Relaxed structures: Pnnm RuAs2(010) on I-42d CuInSe2(103)

4 cells of RuAs2(010) on 1 of CuInSe2(103), with [001] along [010]; the film is strained by −3.3% and −3.8% in the plane and +1.4% along its normal. The learned potential PET-MAD placed the film on the substrate, for up to three pairs of terminations. DFT then relaxed up to 6 Å on each side of the interface, with the rest of the substrate held and the rest of the film rigid, and the same atoms of each slab alone.

The interface (64 As, 14 Cu, 14 In, 32 Ru and 28 Se atoms), relaxed in r2SCAN+rVV10:
152
Lattice="5.7861 0 0 -2.893 10.4423 0 0 0 60.48" pbc="T T F"
Se 1.65 6.345 6.687
Se 1.608 2.144 7.51
In 0.486 4.49 7.746
Se -1.49 8.426 8.414
In 0.384 0.287 8.74
Cu 2.697 6.506 8.786
Se 4.181 4.542 9.304
Cu 2.765 2.543 9.585
Se 4.184 0.664 10.295
In -0.015 8.8 10.504
Se 1.637 6.852 10.95
In -0.037 4.88 11.356
Se 1.446 2.746 11.63
Cu -0.003 0.86 12.106
Se -1.621 9.291 12.55
Cu 2.893 7.282 12.952
Se -1.446 5.418 13.451
In 2.893 3.263 13.756
Se 4.514 1.254 14.158
In 0 9.687 14.56
Se 1.446 7.532 14.865
Cu 0 5.668 15.365
Se 1.272 3.658 15.767
Cu 0 1.649 16.169
Se -1.446 10.227 16.668
In 2.893 8.072 16.974
Se -1.272 6.063 17.376
In 2.893 4.053 17.778
Se 4.34 1.898 18.083
Cu 2.893 0.034 18.582
Se 1.272 8.467 18.984
Cu 0 6.458 19.387
Se 1.446 4.593 19.886
In 0 2.439 20.191
Se 1.621 0.429 20.593
In 2.893 8.862 20.995
Se -1.446 6.707 21.3
Cu 2.893 4.843 21.8
Se 4.165 2.834 22.202
Cu 2.893 0.824 22.604
Se 1.446 9.402 23.103
In 0 7.248 23.408
Se 1.631 5.243 23.87
In -0.027 3.26 24.21
Se 1.414 1.108 24.463
Cu 3.123 9.531 24.883
Se -1.633 7.495 25.521
Cu 2.712 5.603 26.031
Se 4.295 3.743 26.323
Se 1.265 9.716 26.423
In 2.943 1.534 26.551
In -0.134 7.903 27.7
Cu 0.256 3.753 27.917
Cu 2.797 10.383 27.917
Se 1.472 5.916 28.095
Se 1.32 1.595 28.541
As 2.937 3.966 30.043
As 2.883 9.202 30.026
As -0.082 9.186 30.145
As -0.166 3.987 30.192
Ru 1.42 0.541 31.03
Ru 4.307 0.469 31.046
Ru 1.417 5.641 31.012
Ru -1.518 5.762 31.159
As 2.877 2.301 31.821
As -0.013 7.464 31.841
As 2.8 7.507 31.821
As -0.059 2.251 31.877
As 1.404 4.877 33.236
As -1.492 10.121 33.245
As 4.292 4.91 33.311
As 1.4 10.124 33.251
Ru -0.043 3.146 34.136
Ru 2.846 3.149 34.129
Ru -0.04 8.381 34.113
Ru 2.84 8.383 34.115
As 1.403 1.402 34.976
As 4.29 1.413 34.976
As 1.401 6.623 34.959
As -1.495 6.659 34.996
As -0.045 4.016 36.402
As 2.848 4.016 36.402
As -0.045 9.237 36.402
As 2.848 9.237 36.402
Ru 1.4 0.542 37.262
Ru 4.293 0.542 37.262
Ru -1.493 5.764 37.262
Ru 1.4 5.764 37.262
As -0.046 2.293 38.117
As 2.847 2.293 38.117
As -0.046 7.514 38.117
As 2.847 7.514 38.117
As 1.403 4.904 39.545
As 4.296 4.904 39.545
As -1.49 10.125 39.545
As 1.403 10.125 39.545
Ru -0.042 3.154 40.399
Ru 2.851 3.154 40.399
Ru -0.042 8.375 40.399
Ru 2.851 8.375 40.399
As 1.403 1.406 41.26
As 4.296 1.406 41.26
As -1.49 6.627 41.26
As 1.403 6.627 41.26
As -0.045 4.016 42.679
As 2.848 4.016 42.679
As -0.045 9.237 42.679
As 2.848 9.237 42.679
Ru 1.4 0.542 43.539
Ru 4.293 0.542 43.539
Ru -1.493 5.764 43.539
Ru 1.4 5.764 43.539
As -0.046 2.293 44.394
As 2.847 2.293 44.394
As -0.046 7.514 44.394
As 2.847 7.514 44.394
As 1.403 4.904 45.822
As 4.296 4.904 45.822
As -1.49 10.125 45.822
As 1.403 10.125 45.822
Ru -0.042 3.154 46.676
Ru 2.851 3.154 46.676
Ru -0.042 8.375 46.676
Ru 2.851 8.375 46.676
As 1.403 1.406 47.537
As 4.296 1.406 47.537
As -1.49 6.627 47.537
As 1.403 6.627 47.537
As -0.041 4.023 48.945
As 2.852 4.023 48.945
As -0.041 9.244 48.945
As 2.852 9.244 48.945
Ru 1.404 0.537 49.803
Ru 4.297 0.537 49.803
Ru -1.489 5.758 49.803
Ru 1.404 5.758 49.803
As -0.042 2.285 50.654
As 2.851 2.285 50.654
As -0.042 7.506 50.654
As 2.851 7.506 50.654
As 1.406 4.882 52.093
As 4.299 4.882 52.093
As -1.487 10.103 52.093
As 1.406 10.103 52.093
Ru -0.041 3.092 52.838
Ru 2.852 3.092 52.838
Ru -0.041 8.313 52.838
Ru 2.852 8.313 52.838
As 1.4 1.354 53.875
As 4.293 1.354 53.875
As -1.493 6.576 53.875
As 1.4 6.576 53.875

The strained slab of Pnnm RuAs2(010) alone (64 As and 32 Ru atoms), relaxed in r2SCAN+rVV10:
96
Lattice="5.7861 0 0 -2.893 10.4423 0 0 0 38.4" pbc="T T F"
As -0.147 3.885 7.25
As 2.747 3.885 7.25
As -0.147 9.107 7.25
As 2.747 9.107 7.25
Ru 1.3 0.385 8.325
Ru 4.193 0.385 8.325
Ru 1.3 5.606 8.325
Ru 4.193 5.606 8.325
As -0.146 2.197 9.043
As 2.747 2.197 9.043
As -0.146 7.418 9.043
As 2.747 7.418 9.043
As 1.3 4.805 10.495
As 4.193 4.805 10.495
As -1.593 10.026 10.495
As 1.3 10.026 10.495
Ru -0.146 3.063 11.353
Ru 2.747 3.063 11.353
Ru -0.146 8.284 11.353
Ru 2.747 8.284 11.353
As 1.3 1.328 12.208
As 4.193 1.328 12.208
As -1.593 6.549 12.208
As 1.3 6.549 12.208
As -0.145 3.923 13.633
As 2.748 3.923 13.633
As -0.145 9.144 13.633
As 2.748 9.144 13.633
Ru 1.3 0.449 14.493
Ru 4.193 0.449 14.493
Ru 1.3 5.67 14.493
Ru 4.193 5.67 14.493
As -0.146 2.2 15.348
As 2.747 2.2 15.348
As -0.146 7.421 15.348
As 2.747 7.421 15.348
As 1.303 4.811 16.776
As 4.196 4.811 16.776
As -1.59 10.032 16.776
As 1.303 10.032 16.776
Ru -0.142 3.061 17.63
Ru 2.751 3.061 17.63
Ru -0.142 8.282 17.63
Ru 2.751 8.282 17.63
As 1.303 1.313 18.491
As 4.196 1.313 18.491
As -1.59 6.534 18.491
As 1.303 6.534 18.491
As -0.145 3.923 19.91
As 2.748 3.923 19.91
As -0.145 9.144 19.91
As 2.748 9.144 19.91
Ru 1.3 0.449 20.77
Ru 4.193 0.449 20.77
Ru 1.3 5.67 20.77
Ru 4.193 5.67 20.77
As -0.146 2.2 21.625
As 2.747 2.2 21.625
As -0.146 7.421 21.625
As 2.747 7.421 21.625
As 1.303 4.811 23.052
As 4.196 4.811 23.052
As -1.59 10.032 23.052
As 1.303 10.032 23.052
Ru -0.142 3.061 23.907
Ru 2.751 3.061 23.907
Ru -0.142 8.282 23.907
Ru 2.751 8.282 23.907
As 1.303 1.313 24.768
As 4.196 1.313 24.768
As -1.59 6.534 24.768
As 1.303 6.534 24.768
As -0.141 3.93 26.176
As 2.752 3.93 26.176
As -0.141 9.151 26.176
As 2.752 9.151 26.176
Ru 1.304 0.444 27.033
Ru 4.197 0.444 27.033
Ru 1.304 5.665 27.033
Ru 4.197 5.665 27.033
As -0.142 2.192 27.885
As 2.751 2.192 27.885
As -0.142 7.413 27.885
As 2.751 7.413 27.885
As 1.306 4.789 29.324
As 4.199 4.789 29.324
As -1.587 10.01 29.324
As 1.306 10.01 29.324
Ru -0.141 2.999 30.069
Ru 2.752 2.999 30.069
Ru -0.141 8.22 30.069
Ru 2.752 8.22 30.069
As 1.3 1.261 31.106
As 4.193 1.261 31.106
As -1.593 6.482 31.106
As 1.3 6.482 31.106

The interface (64 As, 14 Cu, 14 In, 32 Ru and 28 Se atoms), relaxed in r2SCAN+rVV10:
152
Lattice="5.7861 0 0 -2.893 10.4423 0 0 0 60.48" pbc="T T F"
Se 4.511 4.413 6.665
Se 4.524 0.731 7.461
Cu 2.993 5.796 7.53
Cu 3.323 2.751 7.876
In 0.45 9.316 8.605
Se 1.503 6.925 8.782
In -0.106 4.821 8.903
Se 1.427 2.701 9.308
Cu 5.545 0.83 9.614
Se -1.619 9.345 10.174
Cu 2.996 7.281 10.665
Se -1.421 5.368 11.117
In 2.863 3.25 11.402
Se 4.518 1.246 11.788
In 0 9.687 12.223
Se 1.446 7.532 12.528
Cu 0 5.668 13.028
Se 1.272 3.658 13.43
Cu 0 1.649 13.832
Se -1.446 10.227 14.331
In 2.893 8.072 14.636
Se -1.272 6.063 15.039
In 2.893 4.053 15.441
Se 4.34 1.898 15.746
Cu 2.893 0.034 16.245
Se 1.272 8.467 16.647
Cu 0 6.458 17.049
Se 1.446 4.593 17.549
In 0 2.439 17.854
Se 1.621 0.429 18.256
In 2.893 8.862 18.658
Se -1.446 6.707 18.963
Cu 2.893 4.843 19.462
Se 4.165 2.834 19.865
Cu 2.893 0.824 20.267
Se 1.446 9.402 20.766
In 0 7.248 21.071
Se 1.621 5.238 21.473
In 0 3.229 21.876
Se 1.446 1.074 22.181
Cu 2.893 9.652 22.68
Se -1.621 7.643 23.082
Cu 2.87 5.635 23.528
Se 4.37 3.799 24.041
In 2.884 1.655 24.242
Se 1.612 10.088 24.633
In 0.051 8.037 25.051
Se 1.457 5.881 25.494
Cu -0.066 4.103 26.076
Se 1.214 2.033 26.224
Cu -2.813 10.404 26.595
Se -1.36 8.601 27.085
In 2.941 6.542 27.564
In 3.229 1.926 27.836
Se 4.389 4.408 28.111
Se 1.422 10.117 28.42
As -0.112 7.53 29.996
As -0.045 2.343 30.053
As 2.713 7.531 30.131
As 2.655 2.364 30.314
Ru 4.233 4.027 31.023
Ru -1.578 9.259 31.046
Ru 1.312 9.334 30.996
Ru 1.282 4.145 31.167
As -0.116 0.648 31.805
As 2.796 5.841 31.85
As -0.172 5.916 31.836
As 2.744 0.575 31.888
As 4.209 3.249 33.245
As 1.304 8.482 33.232
As 1.303 3.279 33.316
As -1.586 8.486 33.254
Ru -0.141 1.512 34.123
Ru 2.757 1.511 34.131
Ru -0.145 6.745 34.132
Ru 2.758 6.75 34.116
As 1.306 5.026 35.002
As 4.2 4.994 34.966
As -1.59 10.221 34.977
As 1.31 10.205 34.971
As -0.139 2.381 36.404
As 2.754 2.381 36.404
As -0.139 7.603 36.404
As 2.754 7.603 36.404
Ru 1.306 4.129 37.264
Ru 4.199 4.129 37.264
Ru -1.587 9.351 37.264
Ru 1.306 9.351 37.264
As -0.14 0.659 38.119
As 2.753 0.659 38.119
As -0.14 5.88 38.119
As 2.753 5.88 38.119
As 1.309 3.27 39.547
As 4.202 3.27 39.547
As -1.584 8.491 39.547
As 1.309 8.491 39.547
Ru -0.136 1.52 40.401
Ru 2.757 1.52 40.401
Ru -0.136 6.741 40.401
Ru 2.757 6.741 40.401
As 1.31 4.993 41.262
As 4.202 4.993 41.262
As -1.584 10.214 41.262
As 1.309 10.214 41.262
As -0.139 2.381 42.681
As 2.754 2.381 42.681
As -0.139 7.603 42.681
As 2.754 7.603 42.681
Ru 1.306 4.129 43.541
Ru 4.199 4.129 43.541
Ru -1.587 9.351 43.541
Ru 1.306 9.351 43.541
As -0.14 0.659 44.396
As 2.753 0.659 44.396
As -0.14 5.88 44.396
As 2.753 5.88 44.396
As 1.309 3.27 45.824
As 4.202 3.27 45.824
As -1.584 8.491 45.824
As 1.309 8.491 45.824
Ru -0.136 1.52 46.678
Ru 2.757 1.52 46.678
Ru -0.136 6.741 46.678
Ru 2.757 6.741 46.678
As 1.31 4.993 47.539
As 4.202 4.993 47.539
As -1.584 10.214 47.539
As 1.309 10.214 47.539
As -0.135 2.389 48.947
As 2.758 2.389 48.947
As -0.135 7.61 48.947
As 2.758 7.61 48.947
Ru 1.31 4.124 49.804
Ru 4.203 4.124 49.804
Ru -1.583 9.345 49.804
Ru 1.31 9.345 49.804
As -0.136 0.651 50.656
As 2.757 0.651 50.656
As -0.136 5.872 50.656
As 2.757 5.872 50.656
As 1.312 3.248 52.095
As 4.205 3.248 52.095
As -1.581 8.469 52.095
As 1.312 8.469 52.095
Ru -0.135 1.458 52.84
Ru 2.759 1.458 52.84
Ru -0.135 6.679 52.84
Ru 2.759 6.679 52.84
As 1.306 4.941 53.877
As 4.199 4.941 53.877
As -1.587 10.162 53.877
As 1.306 10.162 53.877
